Relaxed structures: P-1 Bi4O7(010) on P-6m2 InSe(0001)

1 cell of Bi4O7(010) on 4 of InSe(0001), with [100] along [1-100]; the film is strained by +4.5% and +2.5% in the plane and −2.1% along its normal. The learned potential PET-MAD placed the film on the substrate, for up to three pairs of terminations. DFT then relaxed up to 6 Å on each side of the interface, with the rest of the substrate held and the rest of the film rigid, and the same atoms of each slab alone.

The interface (32 Bi, 32 In, 56 O and 32 Se atoms), relaxed in r2SCAN+rVV10:
152
Lattice="0 6.9732 0 -8.0519 0 0 0 0 71.68" pbc="T T F"
Se -8.047 0.007 6.654
Se -4.021 0.007 6.654
Se -6.034 3.493 6.654
Se -2.008 3.493 6.654
In -8.047 2.331 7.925
In -4.021 2.331 7.925
In -6.034 5.817 7.925
In -2.008 5.817 7.925
In -4.026 2.324 10.715
In 0 2.324 10.715
In -6.039 5.811 10.715
In -2.013 5.811 10.715
Se -4.026 0 11.983
Se 0 0 11.983
Se -6.039 3.487 11.983
Se -2.013 3.487 11.983
Se -6.039 1.162 15.104
Se -2.013 1.162 15.104
Se -4.026 4.649 15.104
Se 0 4.649 15.104
In -4.026 0 16.372
In 0 0 16.372
In -6.039 3.487 16.372
In -2.013 3.487 16.372
In -4.026 0 19.16
In 0 0 19.16
In -6.039 3.487 19.16
In -2.013 3.487 19.16
Se -6.039 1.162 20.428
Se -2.013 1.162 20.428
Se -4.026 4.649 20.428
Se 0 4.649 20.428
Se -4.026 0 23.55
Se 0 0 23.55
Se -6.039 3.487 23.55
Se -2.013 3.487 23.55
In -4.026 2.324 24.817
In 0 2.324 24.817
In -6.039 5.811 24.817
In -2.013 5.811 24.817
In -4.026 2.324 27.606
In 0 2.324 27.606
In -6.039 5.811 27.606
In -2.013 5.811 27.606
Se -4.026 0 28.873
Se 0 0 28.873
Se -6.039 3.487 28.873
Se -2.013 3.487 28.873
Se -6.039 1.162 31.995
Se -2.013 1.162 31.995
Se -4.026 4.649 31.995
Se 0 4.649 31.995
In -2.012 3.483 33.247
In -4.025 0.005 33.266
In 0 0.005 33.267
In -6.039 3.488 33.254
In -2.005 3.428 36.023
In -6.034 3.469 36.037
In -4.016 0.026 36.057
In -0.001 0.024 36.059
Se -6.034 1.176 37.335
Se -3.995 4.635 37.266
Se -0.017 4.635 37.272
Se -2.009 1.157 37.36
Bi -6.013 5.483 39.926
Bi -2.014 5.523 40.399
O -5.99 3.639 40.646
O -2.033 3.552 40.727
O -7.79 6.128 40.945
O -4.251 6.089 40.987
O -1.98 5.939 42.511
O -3.636 1.46 42.618
O -0.328 1.493 42.767
Bi -5.957 2.988 42.794
Bi -2.027 2.847 42.883
Bi -4.025 6.449 43.103
Bi -7.974 6.461 43.065
O -7.537 4.445 43.34
O -4.348 4.415 43.419
O -5.999 0.126 43.475
O -5.746 2.648 45.109
O -0.398 6.568 45.065
O -3.669 6.698 45.125
O -2.244 2.558 45.347
Bi -5.973 0.715 46.013
Bi -0.039 3.882 46.03
Bi -1.969 0.567 46.243
Bi -4.096 3.751 46.276
O -7.806 1.885 46.896
O -4.295 1.777 47.134
O -6.42 4.651 47.236
O -1.634 4.761 47.254
O -4.074 4.342 48.741
O -5.764 0.032 48.84
O -2.495 0.005 49.007
Bi -8.017 1.462 49.241
Bi -6.086 4.934 49.298
Bi -2.058 4.936 49.303
Bi -4.154 1.432 49.359
O -1.619 2.893 49.601
O -6.404 2.862 49.756
O -0.039 5.537 49.849
O -2.478 5.104 51.353
O -5.745 5.211 51.356
O -7.884 1.122 51.464
O -4.373 0.997 51.692
Bi -0.035 6.125 52.334
Bi -2.153 2.319 52.352
Bi -6.211 2.188 52.598
Bi -4.083 5.978 52.564
O -1.868 0.322 53.218
O -6.409 0.214 53.456
O -0.482 3.088 53.558
O -3.748 3.197 53.576
O -6.188 2.779 55.062
O -7.879 5.443 55.162
O -4.609 5.415 55.328
Bi -4.172 3.373 55.624
Bi -0.148 3.371 55.619
Bi -2.079 6.873 55.563
Bi -6.268 6.842 55.681
O -3.733 1.33 55.923
O -0.467 1.299 56.078
O -2.153 3.974 56.17
O -4.592 3.542 57.674
O -7.86 3.648 57.677
O -1.946 6.533 57.785
O -6.487 6.407 58.014
Bi -4.267 0.756 58.673
Bi -2.149 4.562 58.656
Bi -0.273 0.625 58.919
Bi -6.198 4.415 58.886
O -3.982 5.732 59.539
O -2.56 1.596 59.799
O -0.497 5.66 59.813
O -5.837 1.704 59.869
O -0.235 1.225 61.437
O -1.901 3.891 61.524
O -6.712 3.868 61.584
Bi -2.21 1.855 61.834
Bi -6.312 1.844 61.876
Bi -0.267 5.327 62.146
Bi -4.207 5.448 62.058
O -5.927 6.806 62.193
O -2.571 6.838 62.324
O -4.255 2.346 62.454
O -6.512 2.189 64.013
O -1.976 2.219 63.98
O -4.215 4.745 64.181
O -0.244 4.7 64.299
Bi -4.222 2.782 64.55
Bi -0.227 2.868 65.037

The strained slab of P-1 Bi4O7(010) alone (32 Bi and 56 O atoms), relaxed in r2SCAN+rVV10:
88
Lattice="0 6.9732 0 -8.0519 0 0 0 0 38.4" pbc="T T F"
Bi -5.996 5.452 6.617
Bi -2.006 5.532 7.128
O -5.972 3.645 7.405
O -2.028 3.573 7.484
O -7.743 6.114 7.662
O -4.267 6.087 7.704
O -1.968 5.962 9.22
O -3.629 1.463 9.343
O -0.311 1.491 9.471
Bi -5.944 2.993 9.532
Bi -2.011 2.845 9.618
Bi -7.954 6.464 9.785
Bi -4.019 6.455 9.828
O -7.536 4.448 10.077
O -5.987 0.129 10.221
O -4.331 4.423 10.153
O -0.388 6.583 11.786
O -5.728 2.657 11.854
O -3.649 6.71 11.851
O -2.223 2.565 12.091
Bi -5.953 0.721 12.75
Bi -0.019 3.889 12.768
Bi -1.95 0.574 12.981
Bi -4.077 3.757 13.014
O -7.786 1.891 13.634
O -4.275 1.784 13.872
O -6.4 4.658 13.974
O -1.615 4.767 13.992
O -4.054 4.348 15.479
O -5.745 0.039 15.578
O -2.475 0.011 15.744
Bi -7.998 1.469 15.979
Bi -6.067 4.94 16.035
Bi -2.038 4.942 16.041
Bi -4.135 1.438 16.097
O -1.599 2.9 16.339
O -6.385 2.868 16.494
O -0.019 5.544 16.586
O -2.459 5.111 18.09
O -5.726 5.218 18.094
O -7.865 1.129 18.202
O -4.354 1.003 18.43
Bi -2.134 2.326 19.089
Bi -0.016 6.131 19.072
Bi -6.191 2.194 19.335
Bi -4.064 5.984 19.302
O -1.848 0.328 19.956
O -6.389 0.221 20.193
O -0.463 3.095 20.296
O -3.729 3.204 20.313
O -6.169 2.785 21.8
O -7.859 5.449 21.899
O -4.59 5.422 22.066
Bi -2.06 6.879 22.301
Bi -4.153 3.379 22.362
Bi -0.129 3.377 22.357
Bi -6.249 6.848 22.418
O -3.713 1.337 22.66
O -0.447 1.305 22.815
O -2.134 3.981 22.908
O -4.573 3.548 24.412
O -7.84 3.655 24.415
O -1.927 6.539 24.523
O -6.468 6.413 24.752
Bi -4.248 0.763 25.411
Bi -2.13 4.568 25.393
Bi -6.178 4.421 25.624
Bi -0.254 0.631 25.657
O -3.963 5.738 26.277
O -2.54 1.602 26.537
O -5.818 1.711 26.607
O -0.477 5.666 26.551
O -0.215 1.232 28.174
O -6.692 3.874 28.321
O -1.881 3.897 28.262
Bi -6.293 1.851 28.613
Bi -2.191 1.861 28.572
Bi -4.187 5.455 28.796
Bi -0.248 5.334 28.883
O -5.907 6.812 28.931
O -2.551 6.844 29.061
O -4.236 2.353 29.192
O -1.957 2.226 30.717
O -6.493 2.196 30.751
O -4.196 4.751 30.919
O -0.224 4.707 31.037
Bi -4.203 2.788 31.288
Bi -0.207 2.874 31.775

The interface (32 Bi, 32 In, 56 O and 32 Se atoms), relaxed in r2SCAN+rVV10:
152
Lattice="0 6.9732 0 -8.0519 0 0 0 0 71.68" pbc="T T F"
Se -8.047 0.007 6.616
Se -4.021 0.007 6.616
Se -6.034 3.493 6.616
Se -2.008 3.493 6.616
In -8.047 2.331 7.888
In -4.021 2.331 7.888
In -6.034 5.817 7.888
In -2.008 5.817 7.888
In -4.026 2.324 10.677
In 0 2.324 10.677
In -6.039 5.811 10.677
In -2.013 5.811 10.677
Se -4.026 0 11.945
Se 0 0 11.945
Se -6.039 3.487 11.945
Se -2.013 3.487 11.945
Se -6.039 1.162 15.067
Se -2.013 1.162 15.067
Se -4.026 4.649 15.067
Se 0 4.649 15.067
In -4.026 0 16.335
In 0 0 16.335
In -6.039 3.487 16.335
In -2.013 3.487 16.335
In -4.026 0 19.122
In 0 0 19.122
In -6.039 3.487 19.122
In -2.013 3.487 19.122
Se -6.039 1.162 20.39
Se -2.013 1.162 20.39
Se -4.026 4.649 20.39
Se 0 4.649 20.39
Se -4.026 0 23.512
Se 0 0 23.512
Se -6.039 3.487 23.512
Se -2.013 3.487 23.512
In -4.026 2.324 24.78
In 0 2.324 24.78
In -6.039 5.811 24.78
In -2.013 5.811 24.78
In -4.026 2.324 27.568
In 0 2.324 27.568
In -6.039 5.811 27.568
In -2.013 5.811 27.568
Se -4.026 0 28.835
Se 0 0 28.835
Se -6.039 3.487 28.835
Se -2.013 3.487 28.835
Se -6.039 1.162 31.957
Se -2.013 1.162 31.957
Se -4.026 4.649 31.957
Se 0 4.649 31.957
In -8.049 0.002 33.215
In -4.029 0.002 33.225
In -6.039 3.486 33.229
In -2.014 3.489 33.215
In -8.032 0.011 35.996
In -6.04 3.473 36.022
In -2.032 3.505 35.994
In -4.054 6.971 36.014
Se -2.015 1.156 37.242
Se -6.045 1.162 37.312
Se -4.042 4.654 37.283
Se -0.004 4.655 37.264
Bi -2.026 3.438 40.079
Bi -7.959 6.857 40.467
O -1.504 5.38 40.732
O -6.336 5.701 40.847
O -0.539 2.408 41.073
O -3.608 2.648 41.138
O -7.861 0.298 42.573
O -6.187 2.986 42.817
O -4.479 0.23 42.956
Bi -6.037 5.598 42.994
Bi -4.185 2.3 43.116
Bi -2.21 5.896 43.066
Bi -0.137 2.392 43.162
O -3.857 4.441 43.363
O -0.573 4.397 43.51
O -2.145 1.74 43.676
O -7.874 2.001 45.18
O -4.526 2.219 45.176
O -1.91 6.153 45.222
O -6.424 6.243 45.486
Bi -2.101 1.141 46.11
Bi -4.219 4.947 46.127
Bi -6.149 1.289 46.34
Bi -0.225 5.078 46.374
O -3.933 6.944 46.994
O -0.422 0.079 47.231
O -2.548 4.178 47.334
O -5.814 4.069 47.351
O -0.202 4.487 48.838
O -1.893 1.823 48.937
O -6.675 1.851 49.104
Bi -4.145 0.394 49.339
Bi -6.238 3.893 49.4
Bi -2.214 3.895 49.395
Bi -0.282 0.424 49.456
O -5.798 5.936 49.698
O -4.219 3.292 49.946
O -2.532 5.967 49.853
O -6.658 3.725 51.45
O -1.874 3.618 51.453
O -4.012 0.734 51.561
O -0.501 0.859 51.79
Bi -4.215 2.704 52.431
Bi -6.333 6.51 52.449
Bi -0.212 2.852 52.662
Bi -2.339 6.641 52.695
O -6.048 1.534 53.315
O -2.537 1.642 53.553
O -7.928 5.632 53.673
O -4.662 5.741 53.655
O -2.316 6.05 55.16
O -4.007 3.386 55.259
O -0.737 3.414 55.425
Bi -6.26 1.956 55.66
Bi -4.328 5.458 55.717
Bi -0.3 5.456 55.722
Bi -2.397 1.987 55.778
O -7.913 0.526 56.02
O -4.646 0.557 56.175
O -6.333 4.855 56.267
O -3.988 5.181 57.775
O -0.72 5.288 57.772
O -6.127 2.297 57.883
O -2.615 2.422 58.111
Bi -0.395 1.099 58.77
Bi -6.329 4.267 58.753
Bi -4.453 1.231 59.017
Bi -2.326 4.415 58.983
O -0.11 3.097 59.637
O -2.027 0.185 59.947
O -6.704 0.391 59.933
O -4.639 3.193 59.907
O -4.405 0.631 61.457
O -5.988 4.947 61.599
O -2.698 4.904 61.737
Bi -2.367 0.069 62.015
Bi -6.408 6.951 61.964
Bi -4.338 3.443 62.072
Bi -0.509 3.749 62.118
O -2.107 2.147 62.2
O -0.361 6.356 62.309
O -6.745 2.067 62.571
O -2.908 6.642 64.013
O -5.981 6.944 64.067
O -0.195 3.691 64.258
O -5.035 3.949 64.414
Bi -6.669 2.496 64.672
Bi -4.512 5.895 65.07

The strained slab of P-1 Bi4O7(010) alone (32 Bi and 56 O atoms), relaxed in r2SCAN+rVV10:
88
Lattice="0 6.9732 0 -8.0519 0 0 0 0 38.4" pbc="T T F"
Bi -2.022 3.426 6.686
Bi -7.946 6.834 7.107
O -1.494 5.355 7.348
O -6.345 5.668 7.51
O -0.551 2.404 7.703
O -3.598 2.691 7.774
O -7.863 0.295 9.202
O -6.182 2.988 9.451
O -4.469 0.232 9.573
Bi -6.032 5.587 9.647
Bi -2.208 5.886 9.703
Bi -4.178 2.3 9.751
Bi -0.137 2.389 9.792
O -3.856 4.44 10.017
O -0.56 4.396 10.146
O -2.142 1.737 10.308
O -7.871 1.987 11.809
O -4.526 2.206 11.81
O -1.908 6.149 11.853
O -6.424 6.235 12.133
Bi -2.099 1.132 12.752
Bi -4.218 4.938 12.77
Bi -6.148 1.28 12.982
Bi -0.223 5.069 13.016
O -3.932 6.935 13.636
O -0.421 0.07 13.874
O -5.813 4.06 13.994
O -2.547 4.169 13.976
O -0.201 4.479 15.481
O -1.891 1.815 15.58
O -6.674 1.842 15.746
Bi -4.144 0.384 15.981
Bi -6.237 3.884 16.042
Bi -2.213 3.886 16.037
Bi -0.281 0.415 16.099
O -5.797 5.927 16.341
O -2.531 5.958 16.496
O -4.218 3.283 16.588
O -1.872 3.609 18.096
O -6.657 3.716 18.092
O -4.011 0.725 18.204
O -0.5 0.85 18.432
Bi -4.214 2.695 19.074
Bi -6.332 6.501 19.091
Bi -0.21 2.843 19.304
Bi -2.338 6.632 19.337
O -6.047 1.525 19.957
O -2.536 1.633 20.195
O -7.927 5.623 20.315
O -4.661 5.732 20.297
O -2.315 6.041 21.802
O -4.006 3.377 21.901
O -0.736 3.405 22.068
Bi -6.258 1.947 22.303
Bi -2.395 1.978 22.42
Bi -4.327 5.449 22.359
Bi -0.299 5.447 22.364
O -7.912 0.517 22.662
O -4.645 0.548 22.817
O -6.332 4.846 22.91
O -3.987 5.172 24.417
O -0.719 5.279 24.414
O -6.125 2.288 24.525
O -2.614 2.413 24.753
Bi -0.394 1.09 25.413
Bi -6.328 4.258 25.395
Bi -2.325 4.405 25.626
Bi -4.452 1.222 25.659
O -0.109 3.088 26.279
O -4.638 3.184 26.549
O -2.026 0.176 26.59
O -6.703 0.382 26.575
O -4.404 0.622 28.099
O -5.987 4.938 28.241
O -2.697 4.895 28.38
Bi -6.407 6.942 28.606
Bi -2.366 0.06 28.657
Bi -4.337 3.434 28.714
O -2.106 2.138 28.842
Bi -0.508 3.74 28.76
O -0.36 6.347 28.951
O -6.744 2.058 29.213
O -2.907 6.633 30.655
O -5.98 6.935 30.71
O -0.194 3.682 30.9
O -5.034 3.94 31.057
Bi -6.667 2.487 31.314
Bi -4.511 5.886 31.712
